Relaxed point defects in AgInTe2 (I-42d)

Each is one defect in a periodic cell, named by the atoms that it adds and removes. Nearby atoms may have rearranged, and its site needn't be the most stable one. Unless it was free, the lattice is the bulk crystal's, which may come from another functional.

One Te vacancy (Ag12In12Te23, charge +2), relaxed in r2SCAN:
47
Lattice="3.2582 -9.7746 -6.4218 3.2582 9.7746 -6.4218 9.7746 -3.2582 6.4218" pbc="T T T"
Ag 6.503 -3.394 -9.664
In 10.175 -0.528 -9.175
Ag 6.098 3.626 -9.234
Te 4.745 -4.805 -8.024
Te 8.042 -1.766 -7.987
Te 4.86 1.563 -8.019
In 6.927 -5.985 -6.879
Ag 9.793 -3.289 -6.396
In 6.536 0.029 -6.375
In 6.476 6.467 -6.427
In 13.085 0.01 -6.326
Te 14.681 -4.952 -4.777
Te 4.859 -1.58 -4.796
Te 11.39 -1.634 -4.818
Te 8.252 1.595 -4.831
Te 4.875 4.818 -4.83
Te 8.208 -4.887 -4.712
In 6.618 3.242 -3.275
Ag 9.828 -6.601 -3.194
In 13.006 -3.3 -3.241
In 6.475 -3.213 -3.208
Ag 3.231 0.05 -3.234
Ag 9.807 -0.027 -3.182
Te 4.902 1.64 -1.664
Te 11.354 -11.36 -1.65
Te 8.173 -8.148 -1.569
Te 4.929 -4.923 -1.584
Te 11.345 -4.898 -1.628
Te 1.671 -1.59 -1.618
Te 8.125 -1.587 -1.618
Te 11.427 1.605 -1.629
Te 8.156 4.916 -1.615
Ag 12.599 6.147 -0.396
Ag 6.569 0.078 -0.052
Ag 6.557 -6.527 0.024
Ag 13.001 -6.364 0.023
In 9.736 -3.248 -0.012
Ag 13.036 -0.013 -0.044
In 9.791 3.238 -0.029
Te 4.929 -1.606 1.487
Te 11.435 -1.635 1.55
Te 11.456 -8.058 1.587
Te 8.099 -4.857 1.612
Te 8.142 1.63 1.584
In 9.787 -0.045 3.133
In 9.758 -6.475 3.205
Ag 6.471 -3.218 3.176

One Te vacancy (Ag12In12Te23, charge -2), relaxed in r2SCAN:
47
Lattice="3.2582 -9.7746 -6.4218 3.2582 9.7746 -6.4218 9.7746 -3.2582 6.4218" pbc="T T T"
Ag 6.663 -3.23 -9.577
Ag 6.22 3.576 -9.252
Te 4.982 -4.838 -8.057
Te 8.305 -1.667 -8.004
Te 4.935 1.542 -7.966
Ag 3.38 -3.235 -6.487
Ag 9.716 -3.436 -6.353
In 6.644 -0.16 -6.41
Ag 3.31 3.241 -6.398
In 5.887 -7.102 -6.176
Te 7.986 -5.086 -4.931
Te 11.394 -1.679 -4.856
Te 8.243 1.621 -4.877
Te 14.719 -4.926 -4.799
Te 4.894 -1.633 -4.763
Te 4.94 4.884 -4.825
In 5.911 -9.207 -3.498
In 6.631 -3.332 -3.285
Ag 9.721 -6.444 -3.24
In 13.051 -3.256 -3.231
Ag 9.813 -0.015 -3.233
Ag 3.394 0.118 -3.169
In 6.558 3.18 -3.206
Te 11.417 -11.324 -1.681
Te 8.202 -8.21 -1.703
Te 11.426 -4.91 -1.619
Te 1.75 -1.599 -1.617
Te 8.16 -1.613 -1.614
Te 11.472 1.604 -1.629
Te 8.202 4.917 -1.642
Te 5.003 -4.903 -1.548
Te 4.926 1.708 -1.527
Ag 12.713 6.226 -0.378
In 9.758 -9.737 -0.015
Ag 6.721 -6.6 -0.035
In 9.822 -3.23 -0.011
Ag 6.444 -0.084 -0.003
In 9.784 3.242 -0.027
In 3.396 -3.22 0.085
Te 8.09 1.645 1.545
Te 11.494 -8.113 1.573
Te 8.159 -4.848 1.624
Te 11.437 -1.601 1.638
Te 4.763 -1.465 1.728
Ag 6.477 -3.156 3.141
In 9.846 -6.482 3.202
In 9.83 0.17 3.199

One Te vacancy (Ag12In12Te23, charge +1, atomic moments summing to 0.6 μB), relaxed in r2SCAN:
47
Lattice="3.2582 -9.7746 -6.4218 3.2582 9.7746 -6.4218 9.7746 -3.2582 6.4218" pbc="T T T"
Ag 6.444 -3.524 -9.558
In 10.21 -0.519 -9.189
Ag 6.099 3.635 -9.218
Te 8.076 -1.775 -8.003
Te 4.858 1.563 -8.007
Te 4.62 -4.868 -7.892
In 7.376 -5.414 -7.385
In 6.543 -0.004 -6.391
In 6.444 6.45 -6.439
Ag 9.683 -3.466 -6.333
Ag 3.214 -3.068 -6.32
In 13.073 -0.038 -6.315
Te 11.372 -1.729 -4.851
Te 8.317 1.552 -4.893
Te 4.88 -1.559 -4.755
Te 4.912 4.793 -4.8
Te 14.712 -4.998 -4.747
Te 8.076 -5.024 -4.635
In 6.651 3.102 -3.284
Ag 9.644 6.581 -3.266
Ag 9.88 -6.559 -3.163
In 13.02 -3.326 -3.229
In 6.533 -3.214 -3.217
Ag 9.843 -0.081 -3.205
Ag 3.233 0.084 -3.212
Te 11.322 -11.389 -1.667
Te 4.877 1.674 -1.653
Te 8.224 -8.151 -1.573
Te 4.93 -4.892 -1.587
Te 11.358 -4.869 -1.569
Te 1.653 -1.591 -1.63
Te 8.117 -1.549 -1.598
Te 11.419 1.594 -1.627
Te 8.151 4.872 -1.632
Ag 12.567 6.126 -0.391
Ag 6.536 0.138 -0.08
Ag 6.584 -6.51 -0.023
In 9.724 -3.205 -0.002
Ag 13.032 -0.006 -0.011
In 9.789 3.232 -0.017
Te 4.9 -1.578 1.435
Te 11.42 -8.073 1.602
Te 8.076 -4.834 1.613
Te 11.403 -1.605 1.591
Te 8.111 1.644 1.578
In 9.729 -6.47 3.201
In 9.764 0.018 3.175

One Te vacancy (Ag12In12Te23, charge -1, atomic moments summing to 0.7 μB), relaxed in r2SCAN:
47
Lattice="3.2582 -9.7746 -6.4218 3.2582 9.7746 -6.4218 9.7746 -3.2582 6.4218" pbc="T T T"
Ag 6.599 -3.311 -9.465
Ag 6.153 3.612 -9.29
Te 8.256 -1.519 -8.155
Te 4.886 1.585 -7.99
Te 5.017 -5.004 -7.913
Ag 3.389 -3.27 -6.513
Ag 9.718 -3.249 -6.51
In 6.613 -0.082 -6.446
Ag 3.282 3.265 -6.397
In 6.257 -6.993 -5.994
Te 8.122 -4.922 -4.926
Te 11.379 -1.649 -4.865
Te 4.905 -1.629 -4.816
Te 8.197 1.639 -4.849
Te 4.899 4.891 -4.8
Te 14.697 -4.989 -4.732
In 6.208 -9.279 -3.652
In 6.604 -3.281 -3.266
Ag 9.736 -6.447 -3.247
In 13.028 -3.254 -3.242
Ag 9.797 0.001 -3.239
Ag 3.366 0.061 -3.202
In 6.514 3.2 -3.189
Te 8.156 -8.146 -1.698
Te 11.412 -11.365 -1.635
Te 4.965 -4.91 -1.597
Te 11.441 -4.921 -1.616
Te 1.713 -1.609 -1.625
Te 8.188 -1.615 -1.613
Te 11.433 1.608 -1.62
Te 8.169 4.903 -1.624
Te 4.917 1.625 -1.528
Ag 12.659 6.138 -0.335
In 9.733 -9.744 -0.042
Ag 6.63 -6.563 -0.01
In 9.824 -3.255 -0.009
Ag 6.518 -0.064 0.01
In 9.758 3.228 0.002
In 3.34 -3.252 0.051
Te 11.44 -8.09 1.53
Te 8.134 -4.847 1.613
Te 11.446 -1.622 1.628
Te 8.116 1.616 1.618
Te 4.84 -1.551 1.666
In 9.795 -6.49 3.196
Ag 6.493 -3.202 3.194
In 9.855 0.085 3.238

One In vacancy (Ag12In11Te24, charge -3), relaxed in r2SCAN:
47
Lattice="3.2582 -9.7746 -6.4218 3.2582 9.7746 -6.4218 9.7746 -3.2582 6.4218" pbc="T T T"
Ag 6.525 -0.01 -12.767
In 9.701 -0.161 -9.564
Ag 6.692 -3.173 -9.507
Ag 6.352 3.178 -9.514
Te 4.896 -4.841 -8.016
Te 7.992 -1.409 -7.851
Te 5.016 1.448 -7.848
Ag 9.622 -3.185 -6.551
Ag 3.377 3.206 -6.536
In 6.532 -6.542 -6.422
In 12.988 0.005 -6.416
In 6.526 6.456 -6.424
Ag 3.329 -3.152 -6.306
Ag 9.72 3.123 -6.296
Te 5.082 -1.493 -5.001
Te 7.941 1.478 -5.01
Te 4.886 -8.128 -4.762
Te 8.138 -4.873 -4.81
Te 11.326 -1.638 -4.844
Te 4.863 4.887 -4.784
Te 14.67 -4.884 -4.729
In 6.346 -3.204 -3.299
Ag 3.355 -0.159 -3.326
Ag 9.68 0.149 -3.337
In 6.657 3.18 -3.315
Ag 9.769 -6.49 -3.206
In 13.045 3.239 -3.204
Ag 9.759 6.504 -3.207
In 13.085 -3.068 -3.134
Te 8.154 -1.637 -1.681
Te 4.877 1.622 -1.671
Te 11.412 -11.423 -1.596
Te 8.132 -8.145 -1.647
Te 4.902 -4.967 -1.6
Te 11.432 -4.883 -1.625
Te 1.643 -1.61 -1.6
Te 11.388 1.599 -1.603
Te 8.113 4.916 -1.579
Ag 6.545 0.015 -0.076
In 9.774 -3.251 -0.032
In 9.808 3.313 0.01
Te 11.441 -8.152 1.589
Te 8.13 -4.911 1.592
Te 4.927 -1.628 1.557
Te 11.451 -1.633 1.59
Te 8.143 1.633 1.597
In 9.817 0.001 3.212

One interstitial Te atom (Ag12In12Te25, charge -2), loosely relaxed in r2SCAN:
49
Lattice="3.2582 -9.7746 -6.4218 3.2582 9.7746 -6.4218 9.7746 -3.2582 6.4218" pbc="T T T"
Ag 6.511 -0.066 -12.786
Ag 6.599 -3.29 -9.641
Te 5.039 1.614 -8.21
Te 5.194 -5.116 -8.132
Te 8.215 -1.709 -8.018
Ag 3.595 -3.446 -6.622
Ag 3.395 3.171 -6.603
Ag 9.85 -3.421 -6.487
In 6.569 -0.005 -6.482
In 6.731 -6.53 -6.387
In 13.007 -0.253 -6.36
Te 10.53 -7.373 -5.303
Te 4.987 -8.194 -4.867
Te 4.907 -1.661 -4.904
Te 4.9 4.869 -4.917
Te 14.681 -5.013 -4.823
Te 8.174 1.635 -4.839
Te 8.286 -4.903 -4.661
Te 11.3 -1.749 -4.725
Ag 3.358 -6.458 -3.394
In 6.603 -3.188 -3.261
Ag 3.286 -0.191 -3.271
In 6.562 -9.799 -3.194
In 13.071 -3.348 -3.234
Ag 9.753 0.014 -3.184
In 6.529 3.286 -3.23
Ag 9.804 -6.654 -2.738
In 11.968 -8.566 -2.284
Te 4.842 1.559 -1.799
Te 8.275 4.953 -1.8
Te 4.926 -4.869 -1.696
Te 11.508 1.616 -1.726
Te 11.452 -11.49 -1.552
Te 1.622 -1.639 -1.623
Te 8.15 -1.581 -1.554
Te 11.53 -4.892 -1.491
Te 8.021 -8.242 -1.369
In 3.3 -3.266 -0.05
Ag 6.381 0.007 -0.059
In 9.981 -3.107 0.016
In 9.747 3.135 -0.032
Ag 6.458 -6.367 0.075
Te 11.463 -8.168 1.428
Te 9.56 0.453 1.421
Te 8.279 -4.827 1.517
Te 4.936 -1.644 1.588
Te 11.694 -1.628 1.605
In 9.866 -6.56 3.083
Ag 6.683 -3.205 3.119

One interstitial Te atom (Ag12In12Te25, charge -1, atomic moments summing to 0.6 μB), loosely relaxed in r2SCAN:
49
Lattice="3.2582 -9.7746 -6.4218 3.2582 9.7746 -6.4218 9.7746 -3.2582 6.4218" pbc="T T T"
Ag 6.523 0.014 -12.797
Ag 6.592 -3.217 -9.681
In 9.802 -0.019 -9.59
Te 5.063 1.599 -8.211
Te 5.149 -4.949 -8.05
Te 8.222 -1.717 -7.986
Ag 3.442 3.193 -6.635
Ag 3.436 -3.415 -6.54
In 6.565 -0.016 -6.457
Ag 9.82 -3.449 -6.417
In 6.663 -6.508 -6.343
In 12.934 -0.162 -6.274
Te 14.68 -4.956 -4.86
Te 4.929 -1.686 -4.875
Te 4.872 4.879 -4.903
Te 4.953 -8.164 -4.821
Te 8.177 1.649 -4.839
Te 11.268 -1.736 -4.693
Te 8.318 -4.998 -4.615
Ag 3.368 -6.42 -3.327
In 6.629 -3.235 -3.262
In 13.074 -3.323 -3.23
Ag 3.334 -0.23 -3.214
Ag 9.732 0.044 -3.161
In 6.555 3.329 -3.248
Ag 10.032 -6.853 -2.861
In 12.166 -8.758 -2.452
Te 4.773 1.679 -1.825
Te 8.265 4.996 -1.77
Te 11.501 1.628 -1.705
Te 11.514 -4.935 -1.561
Te 4.926 -4.844 -1.649
Te 1.606 -1.602 -1.599
Te 8.149 -1.595 -1.561
Te 11.386 -11.392 -1.496
Te 8.08 -8.189 -1.43
Ag 6.223 -0.07 -0.247
In 9.766 3.187 -0.059
In 3.268 -3.25 -0.028
In 9.947 -3.184 -0.015
Ag 6.489 -6.394 0.054
Te 7.351 2.201 1.009
Te 9.694 0.278 1.375
Te 11.433 -8.152 1.513
Te 8.227 -4.798 1.548
Te 11.795 -1.768 1.493
Te 4.907 -1.611 1.585
In 9.828 -6.495 3.116
Ag 6.65 -3.137 3.14

One interstitial Ag atom (Ag13In12Te24, charge +1), relaxed in r2SCAN:
49
Lattice="3.2582 -9.7746 -6.4218 3.2582 9.7746 -6.4218 9.7746 -3.2582 6.4218" pbc="T T T"
Ag 6.558 -3.263 -9.656
Ag 6.496 3.223 -9.583
Te 4.956 -4.887 -8.045
Te 8.133 -1.634 -8.042
Te 4.827 1.7 -7.965
Ag 3.284 -3.321 -6.461
Ag 3.269 -9.737 -6.412
In 6.539 -6.578 -6.439
Ag 9.79 -3.178 -6.41
In 6.524 0.033 -6.442
In 13.005 -0.015 -6.409
Ag 9.768 3.194 -6.409
Te 8.171 -4.88 -4.893
Te 4.842 -1.633 -4.89
Te 4.847 4.874 -4.864
Te 4.865 -8.133 -4.803
Te 14.725 -4.828 -4.778
Te 11.349 -1.581 -4.754
Te 8.176 1.599 -4.778
In 6.399 -3.366 -3.339
In 6.52 -9.795 -3.242
In 13.043 -3.209 -3.204
In 6.512 3.277 -3.246
Ag 9.643 -6.429 -3.15
Ag 3.405 -0.08 -3.115
Ag 9.762 0.027 -3.052
Te 8.11 -1.777 -1.676
Te 11.361 -11.452 -1.595
Te 8.137 -8.153 -1.614
Te 11.454 -4.958 -1.647
Te 4.883 -4.949 -1.591
Te 1.635 -1.575 -1.599
Te 4.974 1.589 -1.589
Te 11.435 1.789 -1.645
Te 8.101 4.974 -1.631
In 9.76 -3.41 -0.038
In 3.266 -3.261 -0.016
Ag 6.688 -0.017 -0.001
Ag 9.776 -0.003 -0.038
Ag 12.852 0.02 0.023
In 9.791 3.433 -0.009
Te 4.931 -1.603 1.549
Te 11.474 -8.192 1.573
Te 8.083 -4.922 1.608
Te 11.374 -1.727 1.66
Te 8.173 1.715 1.652
In 9.909 -6.45 3.09
Ag 6.487 -3.236 3.178
In 9.765 -0.01 3.314

One interstitial In atom (Ag12In13Te24, charge +3), relaxed in r2SCAN:
49
Lattice="3.2582 -9.7746 -6.4218 3.2582 9.7746 -6.4218 9.7746 -3.2582 6.4218" pbc="T T T"
In 9.763 -0.031 -9.667
Ag 6.582 -3.267 -9.639
Ag 6.537 3.205 -9.535
Te 4.996 -4.881 -8.031
Te 8.119 -1.619 -8.038
Te 4.825 1.722 -7.943
Ag 3.303 -3.35 -6.453
Ag 3.268 -9.716 -6.371
In 6.556 -6.596 -6.424
Ag 9.77 -3.119 -6.399
In 6.535 0.048 -6.44
In 12.978 -0.019 -6.388
Ag 9.805 3.14 -6.437
Te 8.196 -4.874 -4.911
Te 4.81 -1.602 -4.906
Te 4.865 4.914 -4.862
Te 4.875 -8.127 -4.795
Te 8.197 1.597 -4.773
Te 14.756 -4.804 -4.72
Te 11.328 -1.566 -4.715
In 6.308 -3.433 -3.453
In 6.533 3.296 -3.28
In 13.055 -3.171 -3.195
Ag 9.62 -6.422 -3.145
Ag 3.413 -0.095 -3.08
Ag 9.748 0.027 -3.02
Te 11.507 -5.019 -1.696
Te 11.317 -11.501 -1.551
Te 8.162 -8.178 -1.648
Te 4.918 -4.946 -1.568
Te 8.089 -1.832 -1.64
Te 1.597 -1.548 -1.607
Te 4.971 1.619 -1.634
Te 11.423 1.875 -1.614
Te 8.054 5.033 -1.64
In 9.737 -3.597 -0.084
In 9.78 0 -0.144
In 3.268 -3.237 -0.049
Ag 6.547 -0.027 -0.008
Ag 12.913 0.069 0.033
In 9.786 3.623 0
Te 11.526 -8.253 1.567
Te 8.053 -4.978 1.634
Te 11.28 -1.71 1.61
Te 4.913 -1.627 1.567
Te 8.243 1.663 1.605
In 10.022 -6.432 2.989
Ag 6.487 -3.242 3.167
In 9.751 -0.031 3.487

Te in place of one Ag atom (Ag11In12Te25, charge +3), relaxed in r2SCAN:
48
Lattice="3.2582 -9.7746 -6.4218 3.2582 9.7746 -6.4218 9.7746 -3.2582 6.4218" pbc="T T T"
Ag 6.599 -3.301 -9.596
Ag 6.444 3.306 -9.597
In 9.817 -0.109 -9.519
Te 4.857 -4.813 -8.034
Te 8.115 -1.676 -7.971
Te 4.903 1.655 -8.018
In 6.594 -6.428 -6.546
Ag 9.754 -3.3 -6.395
In 6.496 0.004 -6.383
Ag 3.278 3.238 -6.421
Ag 9.762 3.266 -6.401
In 12.954 0.057 -6.336
In 6.623 6.413 -6.297
Te 8.146 -4.905 -4.788
Te 4.842 -1.639 -4.807
Te 11.335 -1.643 -4.822
Te 8.177 1.624 -4.829
Te 4.853 4.857 -4.814
Te 4.937 -8.043 -4.725
Te 14.59 -5.017 -4.716
In 12.922 3.2 -3.295
Ag 9.757 -6.501 -3.198
In 6.519 -3.228 -3.209
Ag 3.29 0.032 -3.234
Ag 9.748 0.001 -3.22
In 6.523 3.223 -3.234
Ag 9.705 6.476 -3.247
In 12.964 -3.167 -3.14
Te 11.288 -11.299 -1.751
Te 1.766 -1.737 -1.693
Te 8.137 -8.098 -1.608
Te 4.896 -4.921 -1.631
Te 11.396 -4.919 -1.62
Te 8.14 -1.585 -1.61
Te 4.9 1.584 -1.608
Te 11.416 1.551 -1.618
Te 8.103 4.918 -1.623
In 9.704 3.185 -0.138
Ag 13.022 -6.471 0
In 9.767 -3.25 -0.043
Te 0.018 -0.009 -0.013
Ag 6.569 0.04 -0.004
Te 11.444 -8.118 1.583
Te 8.109 -4.854 1.583
Te 11.457 -1.662 1.567
Te 4.944 -1.577 1.597
Te 8.12 1.669 1.628
In 9.898 0.062 3.088

Te in place of one Ag atom (Ag11In12Te25, charge +1), loosely relaxed in r2SCAN:
48
Lattice="3.2582 -9.7746 -6.4218 3.2582 9.7746 -6.4218 9.7746 -3.2582 6.4218" pbc="T T T"
Ag 6.359 -3.194 -9.705
In 9.8 -0.127 -9.575
Ag 6.361 3.272 -9.551
Te 8.084 -1.712 -8.067
Te 4.869 -4.839 -8.016
Te 4.824 1.586 -8.015
In 6.628 -6.39 -6.467
In 6.538 -0.002 -6.451
Ag 9.779 -3.218 -6.444
Ag 3.257 3.235 -6.412
Ag 9.779 3.213 -6.386
In 12.893 0.008 -6.278
In 6.564 6.334 -6.329
Te 14.606 -4.818 -4.885
Te 4.915 -1.666 -4.873
Te 8.235 -4.839 -4.779
Te 8.152 1.612 -4.804
Te 4.793 4.863 -4.758
Te 4.994 -7.971 -4.712
Te 11.298 -1.658 -4.722
Ag 3.422 0.122 -3.394
Ag 9.756 -6.528 -3.172
In 12.972 -3.36 -3.183
In 6.513 -3.266 -3.199
In 6.508 3.246 -3.205
In 12.955 3.206 -3.177
Ag 9.7 6.475 -3.205
Ag 9.729 0.022 -3.145
Te 2.004 -1.845 -1.86
Te 11.242 -11.28 -1.672
Te 8.115 -8.157 -1.601
Te 4.914 -5.004 -1.625
Te 8.118 -1.626 -1.578
Te 4.89 1.603 -1.587
Te 8.109 4.89 -1.587
Te 11.342 -4.949 -1.533
Te 11.362 1.604 -1.534
Te 0.656 0.482 -0.586
Ag 13.01 -6.537 0.028
In 9.726 -3.28 0.033
Ag 6.513 -0.013 -0.003
In 9.715 3.261 0.067
Te 11.382 -8.154 1.61
Te 4.906 -1.657 1.575
Te 11.382 -1.628 1.603
Te 8.052 1.62 1.618
Te 8.088 -4.905 1.653
In 9.786 0.061 3.179

Te in place of one In atom (Ag12In11Te25, charge +1), relaxed in r2SCAN:
48
Lattice="3.2582 -9.7746 -6.4218 3.2582 9.7746 -6.4218 9.7746 -3.2582 6.4218" pbc="T T T"
Ag 6.506 -3.297 -9.667
Te 8.25 -1.775 -8.12
Te 4.798 1.782 -8.124
Te 4.886 -4.87 -8.032
In 6.506 -6.522 -6.425
Ag 9.826 -3.299 -6.407
Ag 16.277 -3.257 -6.406
Te 6.506 -0.02 -6.449
Te 4.862 -8.156 -4.819
Te 8.173 -4.902 -4.832
Te 14.683 -4.887 -4.812
Te 11.368 -1.619 -4.829
Te 4.883 4.881 -4.833
Te 4.768 -1.727 -4.713
Te 8.24 1.691 -4.746
In 6.568 -9.756 -3.258
Ag 3.287 -6.483 -3.251
Ag 9.769 -6.516 -3.204
In 6.559 -3.311 -3.175
In 12.993 -3.279 -3.243
Ag 3.203 0.017 -3.18
Ag 9.809 -0.018 -3.182
In 6.483 3.281 -3.163
Te 11.41 -11.43 -1.604
Te 8.145 -8.125 -1.601
Te 4.877 -4.921 -1.595
Te 11.397 -4.911 -1.603
Te 1.615 -1.608 -1.585
Te 8.143 -1.602 -1.606
Te 4.877 1.594 -1.6
Te 11.394 1.618 -1.604
Te 8.178 4.906 -1.617
In 9.779 -9.785 -0.014
Ag 6.542 -6.495 -0.002
Ag 13.013 -6.546 -0.012
In 9.773 -3.256 -0.002
In 3.27 -3.245 -0.004
Ag 6.526 0.007 0
Ag 12.993 0.021 0.024
In 9.765 3.247 0.021
Te 11.411 -8.147 1.604
Te 8.125 -4.88 1.612
Te 4.94 -1.639 1.593
Te 11.412 -1.622 1.607
Te 8.107 1.63 1.613
In 9.774 -6.511 3.214
Ag 6.535 -3.246 3.212
In 9.76 0.006 3.212

Ag in place of one Te atom (Ag13In12Te23, charge +3), relaxed in r2SCAN:
48
Lattice="3.2582 -9.7746 -6.4218 3.2582 9.7746 -6.4218 9.7746 -3.2582 6.4218" pbc="T T T"
Ag 6.553 -3.263 -9.677
Ag 6.382 -0.459 -9.253
Ag 6.111 3.665 -9.255
In 10.236 -0.483 -9.192
Te 4.781 -4.742 -8.093
Te 4.881 1.568 -8.053
Te 8.258 -1.854 -7.802
In 6.907 -5.968 -6.899
Ag 3.26 3.336 -6.422
In 6.58 0.024 -6.276
Ag 10.056 -3.573 -6.192
Te 14.572 -4.916 -4.87
Te 11.371 -1.54 -4.862
Te 8.276 1.685 -4.855
Te 4.831 -1.563 -4.803
Te 4.888 4.894 -4.837
Te 8.153 -4.905 -4.701
In 12.886 -3.261 -3.285
In 6.605 3.29 -3.287
Ag 9.851 -6.572 -3.232
In 6.466 -3.17 -3.21
Ag 9.761 0.018 -3.207
Ag 3.233 0.097 -3.241
Te 11.399 -11.323 -1.687
Te 11.506 1.587 -1.73
Te 4.91 1.673 -1.683
Te 8.256 4.913 -1.688
Te 8.203 -8.094 -1.593
Te 4.936 -4.892 -1.598
Te 11.335 -4.886 -1.631
Te 1.676 -1.543 -1.633
Te 8.12 -1.548 -1.639
Ag 12.63 6.203 -0.389
In 9.789 3.109 -0.158
Ag 6.569 0.119 -0.073
In 9.872 -9.726 0.037
Ag 6.602 -6.466 -0.015
Ag 13.022 -6.354 -0.018
In 3.228 -3.268 -0.044
In 9.728 -3.207 -0.042
Te 4.919 -1.549 1.446
Te 11.462 -1.617 1.506
Te 11.479 -8.028 1.557
Te 8.1 -4.796 1.594
Te 8.155 1.645 1.564
In 9.795 -6.405 3.146
Ag 6.483 -3.112 3.125
In 9.833 -0.01 3.095

Ag in place of one Te atom (Ag13In12Te23, charge -1), relaxed in r2SCAN:
48
Lattice="3.2582 -9.7746 -6.4218 3.2582 9.7746 -6.4218 9.7746 -3.2582 6.4218" pbc="T T T"
Ag 6.696 -3.127 -9.739
In 9.304 0.108 -9.639
Ag 6.382 3.397 -9.432
Te 4.911 -4.654 -8.237
Te 4.955 1.553 -7.986
Te 8.222 -1.838 -7.827
Ag 3.326 -3.229 -6.468
In 6.008 -6.617 -6.427
In 6.589 -0.131 -6.365
In 13.014 0.013 -6.419
Ag 3.313 3.228 -6.417
Ag 9.874 -3.478 -6.273
Te 8.038 -5.041 -4.891
Te 14.733 -4.824 -4.858
Ag 4.552 -8.157 -4.822
Te 11.399 -1.651 -4.792
Te 8.202 1.624 -4.835
Te 4.94 4.878 -4.85
Te 4.85 -1.636 -4.748
In 6.608 -3.302 -3.267
Ag 9.711 -6.507 -3.214
In 13.047 -3.274 -3.2
Ag 9.782 0.003 -3.195
Ag 3.349 0.118 -3.176
In 6.53 3.212 -3.187
Te 11.437 -11.311 -1.67
Te 8.146 -8.245 -1.677
Te 8.226 4.905 -1.651
Te 4.995 -4.932 -1.588
Te 11.38 -4.907 -1.618
Te 1.762 -1.606 -1.601
Te 8.116 -1.582 -1.592
Te 11.483 1.601 -1.627
Te 4.852 1.738 -1.524
Ag 6.664 -6.6 -0.022
In 9.787 -3.219 -0.011
Ag 6.401 -0.035 0.009
In 9.823 3.255 -0.03
In 3.401 -3.255 0.054
Te 8.086 1.67 1.52
Te 11.507 -8.15 1.569
Te 8.176 -4.887 1.618
Te 11.43 -1.599 1.617
Te 4.815 -1.541 1.73
In 9.8 0.156 3.149
In 9.87 -6.497 3.216
Ag 6.552 -3.197 3.161
Ag 9.654 -3.355 6.152

Ag in place of one Te atom (Ag13In12Te23, charge -3), relaxed in r2SCAN:
48
Lattice="3.2582 -9.7746 -6.4218 3.2582 9.7746 -6.4218 9.7746 -3.2582 6.4218" pbc="T T T"
Ag 6.587 -2.944 -9.597
In 9.496 0.319 -9.48
Ag 6.288 3.423 -9.272
Te 4.924 -4.854 -8.26
Te 8.351 -1.773 -7.747
Te 4.883 1.636 -7.746
Ag 3.35 -3.311 -6.579
In 5.708 -7.09 -6.432
In 13.07 -0.091 -6.364
In 6.624 -0.126 -6.343
Ag 9.858 3.175 -6.294
In 6.521 6.506 -6.304
Ag 9.731 -3.715 -6.232
Te 7.799 -5.267 -4.929
Te 15.394 -4.085 -4.766
Te 11.413 -1.792 -4.821
Te 4.849 -1.704 -4.807
Te 8.134 1.617 -4.727
Te 4.776 4.947 -4.741
Ag 4.235 -8.456 -4.485
Ag 9.718 -6.571 -3.323
In 6.542 -3.426 -3.299
Ag 3.304 0.046 -3.257
Ag 9.555 6.436 -3.265
In 13.247 -3.192 -3.204
Ag 9.828 -0.084 -3.245
In 13.07 3.158 -3.221
In 6.427 3.266 -3.103
Te 11.287 -11.367 -1.831
Te 11.467 -4.931 -1.758
Te 1.71 -1.674 -1.669
Te 8.125 -1.711 -1.683
Te 11.398 1.597 -1.664
Te 8.269 -8.137 -1.473
Te 4.949 -4.934 -1.475
Te 4.776 1.621 -1.527
Te 8.207 4.743 -1.545
Ag 0.395 0.52 -0.599
In 9.83 -3.31 -0.084
Ag 6.375 -0.212 -0.088
Ag 12.93 0.095 0.083
In 10.119 3.452 0.429
Te 7.942 1.564 1.385
Te 11.565 -8.203 1.573
Te 8.196 -4.865 1.647
Te 11.339 -1.624 1.604
Te 4.725 -1.538 1.721
In 9.617 0.182 3.058

Ag in place of one In atom (Ag13In11Te24, charge -2), relaxed in r2SCAN:
48
Lattice="3.2582 -9.7746 -6.4218 3.2582 9.7746 -6.4218 9.7746 -3.2582 6.4218" pbc="T T T"
Ag 6.505 0.004 -12.786
Ag 6.59 -3.26 -9.616
In 9.734 -0.102 -9.606
Ag 6.446 3.253 -9.616
Te 4.888 -4.856 -8.027
Te 8.105 -1.622 -8.004
Te 4.919 1.625 -8
Ag 9.718 -3.244 -6.477
Ag 3.307 3.227 -6.46
In 6.527 -6.528 -6.423
Ag 3.278 -3.227 -6.387
Ag 6.504 -0.006 -6.412
In 12.987 0 -6.421
Ag 9.768 3.215 -6.36
In 6.528 6.474 -6.42
Te 4.881 -8.135 -4.79
Te 8.145 -4.875 -4.811
Te 14.671 -4.891 -4.769
Te 4.877 -1.606 -4.839
Te 11.341 -1.641 -4.838
Te 8.154 1.578 -4.848
Te 4.89 4.853 -4.808
In 6.623 3.207 -3.261
Ag 9.764 -6.501 -3.205
In 6.415 -3.231 -3.249
In 13.065 -3.152 -3.18
Ag 3.261 -0.066 -3.216
Ag 9.773 0.043 -3.226
In 13.036 3.25 -3.199
Ag 9.766 6.52 -3.211
Te 11.4 -11.418 -1.597
Te 8.126 -8.138 -1.636
Te 4.894 -4.952 -1.598
Te 11.421 -4.891 -1.628
Te 1.613 -1.618 -1.566
Te 8.152 -1.635 -1.637
Te 4.885 1.624 -1.641
Te 11.409 1.61 -1.579
Te 8.147 4.915 -1.589
In 9.786 -3.257 -0.014
Ag 6.536 0.012 -0.047
In 9.791 3.288 0.003
Te 11.402 -8.136 1.576
Te 8.139 -4.884 1.608
Te 4.931 -1.628 1.562
Te 11.434 -1.625 1.61
Te 8.126 1.637 1.599
In 9.784 0.005 3.212
